Relaxed structures: Fm-3m PbS(110) on C2/c Al2Ge2O7(11-1)

4 cells of PbS(110) on 2 of Al2Ge2O7(11-1), with [1-11] along [112]; the film is strained by +4.4% and −4.5% in the plane and +0.6% along its normal. The learned potential PET-MAD placed the film on the substrate, for up to three pairs of terminations. DFT then relaxed up to 6 Å on each side of the interface, with the rest of the substrate held and the rest of the film rigid, and the same atoms of each slab alone.

The interface (32 Al, 32 Ge, 112 O, 44 Pb and 44 S atoms), relaxed in r2SCAN+rVV10:
264
Lattice="2.7283 9.4979 0 -10.4957 0 0 0 0 56" pbc="T T F"
O -9.306 3.184 6.684
O -4.058 3.184 6.684
O -5.637 8.17 6.681
O -0.389 8.17 6.681
O -6.202 0.907 6.795
O -0.954 0.907 6.795
O -7.34 5.635 6.876
O -2.092 5.635 6.876
Al -8.706 4.681 7.418
Al -3.458 4.681 7.418
Al -7.582 0.036 7.509
Al -2.334 0.036 7.509
Ge -5.016 1.966 7.502
Ge 0.232 1.966 7.502
Ge -6.171 6.751 7.539
Ge -0.923 6.751 7.539
O -4.757 5.766 8.141
O 0.491 5.766 8.141
O -8.981 1.031 8.49
O -3.733 1.031 8.49
O -6.014 2.93 8.528
O -0.766 2.93 8.528
O -4.25 8.814 8.932
O 0.998 8.814 8.932
O -6.799 7.374 9.062
O -1.551 7.374 9.062
O -8.43 4.198 9.164
O -3.182 4.198 9.164
Ge -2.966 8.072 9.727
Ge 2.282 8.072 9.727
Ge -6.938 3.519 9.839
Ge -1.69 3.519 9.839
Al -4.414 5.262 10.019
Al 0.834 5.262 10.019
Al -8.902 0.973 10.448
Al -3.655 0.973 10.448
O -5.996 4.754 10.526
O -0.748 4.754 10.526
O -3.72 6.794 10.671
O 1.528 6.794 10.671
O -7.407 2.079 10.755
O -2.159 2.079 10.755
O -7.661 9.399 10.761
O -2.413 9.399 10.761
O -4.763 2.108 11.481
O 0.485 2.108 11.481
O -5.104 9.383 11.501
O 0.144 9.383 11.501
Al -6.289 0.96 11.736
Al -1.041 0.96 11.736
O -8.827 4.67 11.702
O -3.579 4.67 11.702
O -6.626 6.946 12.04
O -1.378 6.946 12.04
Al -8.202 6.269 12.309
Al -2.954 6.269 12.309
Ge -4.331 3.382 12.661
Ge 0.917 3.382 12.661
Ge -5.578 8.135 12.672
Ge -0.33 8.135 12.672
O -5.865 3.981 13.239
O -0.617 3.981 13.239
O -4.105 7.334 13.237
O 1.143 7.334 13.237
O -6.22 0.72 13.454
O -0.972 0.72 13.454
O -8.546 2.745 13.861
O -3.299 2.745 13.861
O -7.932 5.629 14.078
O -2.685 5.629 14.078
O -6.173 8.982 14.077
O -0.925 8.982 14.077
Ge -6.46 4.828 14.643
Ge -1.212 4.828 14.643
Ge -10.435 0.083 14.655
Ge -5.187 0.083 14.655
Al -3.836 6.694 15.006
Al 1.412 6.694 15.006
O -5.412 6.018 15.275
O -0.164 6.018 15.275
Al -8.477 2.505 15.579
Al -3.229 2.505 15.579
O -3.211 8.293 15.613
O 2.037 8.293 15.613
O -10.004 1.388 15.767
O -4.756 1.388 15.767
O -6.942 3.612 15.839
O -1.694 3.612 15.839
O -7.387 1.361 16.483
O -2.139 1.361 16.483
O -4.325 3.585 16.556
O 0.923 3.585 16.556
Al -5.851 2.468 16.744
Al -0.603 2.468 16.744
O -8.389 6.178 16.71
O -3.141 6.178 16.71
O -6.188 8.454 17.048
O -0.94 8.454 17.048
Al -7.764 7.778 17.317
Al -2.516 7.778 17.317
Ge -7.868 0.145 17.68
Ge -2.62 0.145 17.68
Ge -3.893 4.891 17.668
Ge 1.355 4.891 17.668
O -5.427 5.489 18.246
O -0.179 5.489 18.246
O -3.668 8.843 18.244
O 1.58 8.843 18.244
O -5.782 2.228 18.462
O -0.534 2.228 18.462
O -8.109 4.253 18.868
O -2.861 4.253 18.868
O -8.464 0.993 19.084
O -3.216 0.993 19.084
O -7.495 7.137 19.086
O -2.247 7.137 19.086
Ge -9.998 1.591 19.662
Ge -4.75 1.591 19.662
Ge -6.022 6.336 19.65
Ge -0.775 6.336 19.65
Al -3.398 8.202 20.013
Al 1.85 8.202 20.013
O -4.975 7.526 20.282
O 0.273 7.526 20.282
O -5.532 0.321 20.596
O -0.238 0.285 20.601
Al -8.066 4.041 20.612
Al -2.775 4.03 20.583
O -9.607 2.895 20.841
O -4.277 2.875 20.778
O -1.21 5.089 20.83
O -6.534 5.141 20.865
O -6.911 2.873 21.421
O -3.949 5.165 21.376
O -1.718 2.933 21.648
Al -5.379 3.977 21.736
O -7.928 7.638 21.728
O -2.733 7.723 21.707
O -3.227 0.386 21.83
O 1.353 5.041 21.759
O -8.391 0.319 21.859
Al -0.196 4.003 21.925
Al -7.22 9.203 22.289
Al -2.057 9.275 22.301
Ge -7.465 1.591 22.491
Ge -2.216 1.517 22.579
Ge -3.516 6.391 22.566
Ge 1.652 6.5 22.728
O -0.701 0.759 23.105
O -5.99 0.87 23.145
O 0.122 7.265 23.053
O -4.969 6.976 23.291
O -5.05 3.804 23.441
O -2.251 5.646 23.405
O -8.344 2.486 23.672
O -0.247 3.977 23.899
O -2.816 1.99 24.121
O -6.899 8.73 24.141
O -8.175 6.084 24.223
O -1.715 8.814 24.187
Ge -4.1 3.07 24.702
Ge -0.341 7.767 24.671
Al -0.459 0.263 24.813
Al -1.629 4.97 24.843
Ge -5.524 7.737 24.787
Al -5.722 0.412 24.879
Ge -9.454 3.078 24.871
O -4.345 8.909 25.326
O 0.927 8.774 25.382
O -5.186 1.952 25.544
O 0.215 1.69 25.582
O -3.056 4.188 25.584
O -0.848 6.393 25.63
Al -7.702 5.657 25.839
O -6.09 6.478 25.833
O -8.479 4.02 25.942
S -8.226 6.283 27.986
Pb -5.89 3.279 28.068
Pb -3.071 6.21 28.108
Pb -9.589 1.414 28.209
S -0.774 3.542 28.216
Pb 0.358 8.403 28.219
S -4.187 1.218 28.378
S -4.663 8.369 28.4
S -7.76 2.521 30.004
S -4.56 4.817 29.981
Pb 0.773 4.828 30.013
S -0.702 0.079 30.105
Pb -6.391 7.145 30.079
S -1.282 7.135 30.085
Pb -2.491 2.482 30.179
Pb -5.864 0.075 30.306
Pb -9.446 1.186 32.431
S -0.582 3.358 32.406
Pb -6.163 3.587 32.407
Pb -2.816 5.911 32.427
S -4.561 8.021 32.443
Pb 0.489 8.286 32.408
S -3.885 0.933 32.49
S -7.822 5.692 32.488
S -7.675 2.263 34.497
Pb -2.427 2.263 34.497
S -4.369 4.638 34.497
Pb 0.879 4.638 34.497
Pb -6.311 7.012 34.497
S -1.063 7.012 34.497
Pb -3.004 9.387 34.497
S 2.243 9.387 34.497
Pb -9.328 1.076 36.61
S -4.08 1.076 36.61
Pb -6.022 3.451 36.61
S -0.774 3.451 36.61
S -7.964 5.825 36.61
Pb -2.716 5.825 36.61
S -4.657 8.2 36.61
Pb 0.59 8.2 36.61
S -7.675 2.263 38.724
Pb -2.427 2.263 38.724
S -4.369 4.638 38.724
Pb 0.879 4.638 38.724
Pb -6.311 7.012 38.724
S -1.063 7.012 38.724
Pb -3.004 9.387 38.724
S 2.243 9.387 38.724
Pb -9.328 1.076 40.837
S -4.08 1.076 40.837
Pb -6.022 3.451 40.837
S -0.774 3.451 40.837
S -7.964 5.825 40.837
Pb -2.716 5.825 40.837
S -4.657 8.2 40.837
Pb 0.59 8.2 40.837
S -7.675 2.263 42.95
Pb -2.427 2.263 42.95
S -4.369 4.638 42.95
Pb 0.879 4.638 42.95
Pb -6.311 7.012 42.95
S -1.063 7.012 42.95
Pb -3.004 9.387 42.95
S 2.243 9.387 42.95
S -3.91 0.918 44.995
Pb -9.428 1.167 45.013
S -0.604 3.292 44.995
Pb -6.122 3.541 45.013
S -7.794 5.667 44.995
Pb -2.816 5.916 45.013
S -4.488 8.041 44.995
Pb 0.49 8.29 45.013
Pb -5.783 0 47.353
S -7.81 2.346 47.437
Pb -2.477 2.375 47.353
S -4.504 4.721 47.437
Pb 0.829 4.749 47.353
Pb -6.361 7.124 47.353
S -1.198 7.095 47.437
S 2.108 9.469 47.437
S -4.012 1.06 49.23
S -0.706 3.434 49.23
S -7.895 5.809 49.23
S -4.59 8.183 49.23
Pb -9.59 1.323 49.305
Pb -6.284 3.697 49.305
Pb -2.978 6.072 49.305
Pb 0.328 8.447 49.305

The strained slab of Fm-3m PbS(110) alone (44 Pb and 44 S atoms), relaxed in r2SCAN+rVV10:
88
Lattice="2.7283 9.4979 0 -10.4957 0 0 0 0 34.56" pbc="T T F"
Pb -9.376 1.132 6.722
Pb -5.728 3.124 6.713
Pb -2.763 5.881 6.723
Pb 0.884 7.872 6.714
S -4.118 1.029 6.773
S -0.617 3.199 6.802
S -8.002 5.778 6.773
S -4.5 7.949 6.801
S -7.549 2.126 8.557
S -4.187 4.458 8.597
S -0.937 6.876 8.557
S 2.425 9.207 8.597
Pb -2.343 2.106 8.654
Pb 0.951 4.505 8.672
Pb -6.225 6.854 8.654
Pb -2.933 9.254 8.673
Pb -9.208 0.966 10.978
S -4.236 1.23 11.044
Pb -5.918 3.357 11.01
S -0.942 3.6 11.011
Pb -2.595 5.716 10.977
S -8.12 5.979 11.044
Pb 0.693 8.106 11.01
S -4.825 8.348 11.012
S -7.675 2.264 13.057
Pb -2.427 2.264 13.057
S -4.369 4.638 13.057
Pb 0.879 4.638 13.057
Pb -6.31 7.013 13.057
S -1.062 7.013 13.057
Pb -3.004 9.387 13.057
S 2.244 9.387 13.057
Pb -9.328 1.077 15.17
S -4.08 1.077 15.17
Pb -6.021 3.451 15.17
S -0.774 3.451 15.17
S -7.963 5.826 15.17
Pb -2.716 5.826 15.17
S -4.657 8.2 15.17
Pb 0.591 8.2 15.17
S -7.675 2.264 17.283
Pb -2.427 2.264 17.283
S -4.369 4.638 17.283
Pb 0.879 4.638 17.283
Pb -6.31 7.013 17.283
S -1.062 7.013 17.283
Pb -3.004 9.387 17.283
S 2.244 9.387 17.283
Pb -9.328 1.077 19.397
S -4.08 1.077 19.397
Pb -6.021 3.451 19.397
S -0.774 3.451 19.397
S -7.963 5.826 19.397
Pb -2.716 5.826 19.397
S -4.657 8.2 19.397
Pb 0.591 8.2 19.397
S -7.675 2.264 21.51
Pb -2.427 2.264 21.51
S -4.369 4.638 21.51
Pb 0.879 4.638 21.51
Pb -6.31 7.013 21.51
S -1.062 7.013 21.51
Pb -3.004 9.387 21.51
S 2.244 9.387 21.51
S -3.91 0.919 23.555
Pb -9.428 1.167 23.573
S -0.604 3.293 23.555
Pb -6.122 3.542 23.573
S -7.793 5.667 23.555
Pb -2.816 5.916 23.573
S -4.487 8.042 23.555
Pb 0.49 8.291 23.573
Pb -5.783 0.001 25.913
Pb -2.477 2.375 25.913
Pb 0.829 4.75 25.913
Pb -6.361 7.124 25.913
S -7.81 2.346 25.997
S -4.504 4.721 25.997
S -1.198 7.096 25.997
S 2.108 9.47 25.997
S -4.012 1.06 27.789
S -0.706 3.434 27.789
S -7.895 5.809 27.789
S -4.589 8.183 27.789
Pb -9.59 1.324 27.865
Pb -6.284 3.698 27.865
Pb -2.978 6.072 27.865
Pb 0.328 8.447 27.865
